Relaxed surfaces of MgSnAsSb (I212121)

Miller indices refer to the conventional cell with roughly a = 6.3 Å, b = 6.4 Å, c = 12.4 Å. A slab's termination, or an adsorbate's site, needn't be the most stable one. Unless it was free, the lattice is the bulk crystal's, which may come from another functional.

A (001) slab (12 As, 12 Mg, 12 Sb and 12 Sn atoms), relaxed in r2SCAN:
48
Lattice="6.3723 0 0 0 12.5232 0 0 0 32.9669" pbc="T T F"
Sb 5.38 9.97 7.088
Sb 1.1 11.931 7.073
Sn 3.231 10.948 8.728
Mg 0.247 1.189 9.041
Mg 6.2 8.123 9.024
Sn 2.406 5.49 9.133
As 1.713 3.137 10.119
As 4.725 6.249 10.212
As 4.648 0.058 10.299
As 1.794 9.312 10.289
Mg 0.049 10.957 11.518
Mg 6.353 4.64 11.559
Sn 3.191 1.644 11.784
Sn 3.294 7.825 11.841
Sb 1.609 6.149 13.343
Sb 1.601 12.46 13.34
Sb 4.795 3.263 13.415
Sb 4.89 9.509 13.389
Sn 0.009 1.559 14.984
Sn 0.065 7.824 15
Mg 3.219 10.967 15.088
Mg 3.183 4.725 15.158
As 1.537 3.131 16.483
As 4.867 6.28 16.486
As 1.612 9.392 16.483
As 4.867 12.504 16.481
Mg 3.183 1.537 17.809
Mg 3.219 7.817 17.879
Sn 0.009 4.703 17.983
Sn 0.065 10.96 17.967
Sb 1.609 0.113 19.624
Sb 4.795 2.999 19.552
Sb 1.601 6.324 19.627
Sb 4.89 9.275 19.578
Sn 3.294 10.959 21.126
Sn 3.191 4.617 21.183
Mg 6.353 1.622 21.408
Mg 0.049 7.828 21.449
As 4.648 6.203 22.668
As 1.794 9.473 22.678
As 4.725 0.013 22.755
As 1.713 3.124 22.847
Sn 2.406 0.772 23.834
Mg 0.247 5.072 23.926
Mg 6.2 10.662 23.943
Sn 3.231 7.837 24.239
Sb 1.1 6.854 25.894
Sb 5.38 8.815 25.879

A (001) slab (6 As, 6 Mg, 6 Sb and 6 Sn atoms), relaxed in r2SCAN with the first 12 atoms held:
24
Lattice="6.2616 0 0 0 6.3723 0 0 0 31.3527" pbc="T T F"
Mg 1.565 0 11.621
Sn 4.696 3.186 11.761
Sb 0.081 1.593 13.376
Sb 3.05 4.779 13.376
Sn 4.696 0 14.99
Mg 1.565 3.186 15.13
As 3.131 1.531 16.483
As 0 4.841 16.483
Mg 4.696 3.186 17.837
Sn 1.565 0 17.977
Sb 6.181 1.593 19.591
Sb 3.212 4.779 19.591
Sb 5.838 2.182 6.983
Sb 3.946 4.235 7.357
Mg 4.851 0.22 8.83
Sn 1.636 3.172 8.753
As 3.115 1.58 10.314
As 0.041 4.76 10.252
Sn 1.597 3.121 21.197
Mg 4.786 6.353 21.358
As 3.277 1.743 22.712
As 0.06 4.671 22.734
Mg 2.16 5.934 23.48
Sn 4.221 3.811 24.127

A (110) slab (6 As, 6 Mg, 6 Sb and 6 Sn atoms), relaxed in r2SCAN with the first 8 atoms held:
24
Lattice="7.6542 0 0 -2.4406 7.2547 0 0 0 25.5868" pbc="T T F"
As 5.768 2.7 11.626
Sn 5.703 0.051 11.67
Mg 0.542 3.76 11.67
As 0.772 6.4 11.713
Sb 2.022 2.814 13.845
Sn 1.997 0.012 13.903
Mg 4.718 3.558 13.903
Sb 4.563 6.35 13.961
As 0.462 6.399 6.955
As 5.618 2.877 7.162
Mg 5.203 0.251 7.576
Sn 0.303 3.985 7.639
Sb 1.902 2.583 9.434
Sn 4.532 3.58 9.448
Sb 4.588 6.386 9.37
Mg -0.338 7.027 9.393
As 0.803 6.37 16.047
As 5.857 2.737 16.156
Sn 0.677 3.718 16.166
Mg 5.732 0.051 16.345
Mg 1.654 0.192 17.785
Sn 4.323 4.054 17.794
Sb 1.889 2.911 18.578
Sb 4.474 6.521 18.85

A (012) slab (10 As, 10 Mg, 10 Sb and 10 Sn atoms), relaxed in r2SCAN:
40
Lattice="6.3723 0 0 0 17.6456 0 0 0 23.4273" pbc="T T F"
Sb 4.624 8.665 6.877
Sb 4.691 0.022 7.071
As 4.594 13.37 7.097
As 4.936 4.501 7.167
Mg 5.786 11.155 7.645
Mg 6.152 15.304 7.762
Sn 6.042 2.309 7.934
Sn 6.136 6.698 7.924
Mg 3.314 4.66 9.305
Sb 1.741 10.975 9.258
Sn 3.333 13.317 9.331
Mg 3.466 8.736 9.517
As 1.716 15.434 9.515
Sn 3.28 17.54 9.528
As 1.708 6.712 9.649
Sb 1.803 2.301 9.654
Sn 0.168 10.994 11.603
Mg 0.044 15.56 11.562
As 4.811 0.032 11.714
Sb 4.83 4.47 11.676
As 4.972 8.855 11.714
Sn 0.168 6.717 11.824
Sb 4.83 13.24 11.751
Mg 0.044 2.151 11.865
As 1.708 10.998 13.778
Sb 1.803 15.41 13.773
Sn 3.28 0.17 13.899
As 1.716 2.277 13.912
Mg 3.466 8.975 13.91
Sn 3.333 4.394 14.096
Mg 3.314 13.051 14.123
Sb 1.741 6.735 14.169
Sn 6.136 11.012 15.504
Sn 6.042 15.402 15.494
Mg 6.152 2.406 15.665
Mg 5.786 6.556 15.782
As 4.594 4.341 16.33
As 4.936 13.21 16.261
Sb 4.691 0.043 16.357
Sb 4.624 9.046 16.551

A (103) slab (12 As, 12 Mg, 12 Sb and 12 Sn atoms), relaxed in r2SCAN with the first 18 atoms held:
48
Lattice="6.2616 0 0 0 22.8033 0 0 0 24.7416" pbc="T T F"
Sb 3.05 7.395 10.634
Sb 6.181 18.797 10.634
Sn 4.696 9.611 11.119
Sn 1.565 21.012 11.119
As 0 0.307 11.536
As 3.131 11.708 11.536
Mg 1.565 2.432 11.768
Mg 4.696 13.834 11.768
Sb 0.081 4.724 12.371
Sb 3.212 16.126 12.371
Mg 1.565 7.016 12.973
Mg 4.696 18.418 12.973
As 0 9.141 13.205
As 3.131 20.543 13.205
Sn 1.565 11.239 13.623
Sn 4.696 22.641 13.623
Sb 3.05 2.053 14.108
Sb 6.181 13.455 14.108
Sb 0.799 0.587 7.395
Sn 5.359 15.842 7.659
As 6.194 5.31 7.925
As 2.957 16.869 7.973
Sn 1.404 3.169 8.315
Sb 5.825 10.078 8.595
Mg 4.005 19.104 8.733
Sb 2.84 21.8 8.694
Mg 0.966 7.657 8.783
Mg 4.885 0.794 9.386
Mg 1.272 11.967 9.688
As 0.003 14.34 9.702
As 3.409 2.951 9.901
Sn 4.735 5.207 10.143
Sn 1.546 16.453 10.149
Sn 4.677 4.396 14.593
Sn 1.604 15.643 14.598
As 0.278 17.899 14.841
As 3.134 6.509 15.039
Mg 4.403 8.883 15.053
Mg 1.754 20.055 15.356
Mg 0.874 1.746 16.008
Mg 4.096 13.193 15.958
Sb 5.971 21.853 16.048
Sb 2.694 10.772 16.147
Sn 4.534 17.68 16.427
As 6.087 3.98 16.769
As 3.063 15.54 16.816
Sn 2.228 5.007 17.083
Sb 3.929 20.263 17.347

A (013) slab (6 As, 6 Mg, 6 Sb and 6 Sn atoms), relaxed in r2SCAN with the first 10 atoms held:
24
Lattice="6.3723 0 0 3.1861 11.2628 0 0 0 24.2492" pbc="T T F"
Sb 4.779 1.859 10.178
Sn 3.186 10.858 10.616
As 8.027 8.728 10.997
Sn 3.186 6.599 11.379
Sb 1.593 4.335 11.817
Mg 3.186 2.129 12.46
As 1.531 0.076 12.725
Mg 6.372 9.287 12.99
Sb 4.779 7.081 13.634
Sn 6.372 4.817 14.071
As 1.538 3.605 7.379
Sn 2.331 6.017 8.027
Sb 4.525 10.401 8.117
Sn 2.697 1.557 8.41
Mg 6.23 8.349 9.123
As 4.701 6.177 9.224
Mg 6.318 4.102 9.505
As 4.93 2.647 14.393
Sn 6.47 0.51 14.884
Mg 2.473 7.203 15.453
Sb 7.572 9.937 15.478
Mg 2.875 3.024 15.981
As 7.673 5.094 16.292
Sb 2.315 0.274 16.762

A (100) slab (8 As, 8 Mg, 8 Sb and 8 Sn atoms), relaxed in r2SCAN:
32
Lattice="6.2616 0 0 0 12.4313 0 0 0 27.0646" pbc="T T F"
Sb 3.61 0.98 7.057
As 5.537 2.826 7.371
Sn 4.087 4.683 8.74
Sn 1.48 1.82 8.821
Mg 4.122 11.381 8.992
Mg 2.329 6.987 9.314
Sb 6.174 6.015 10.217
As 3.22 9.257 10.345
Sb 0.091 12.281 10.291
As 2.946 3.145 10.566
Mg 4.684 1.627 11.795
Sn 4.844 7.802 11.918
Sn 1.631 10.675 11.976
Mg 1.385 4.513 12.07
Sb 3.191 0.014 13.546
Sb 3.07 6.23 13.519
As 0.117 9.204 13.502
As 6.144 2.988 13.563
Mg 4.877 10.729 14.995
Sn 1.417 1.587 15.146
Sn 4.63 4.459 15.089
Mg 1.578 7.843 15.269
As 3.316 9.361 16.499
As 3.041 3.041 16.719
Sb 6.171 6.065 16.773
Sb 0.088 12.23 16.847
Mg 3.932 0.771 17.751
Mg 2.14 5.165 18.073
Sn 4.782 8.035 18.244
Sn 2.175 10.899 18.324
As 0.725 9.042 19.693
Sb 2.652 7.196 20.008
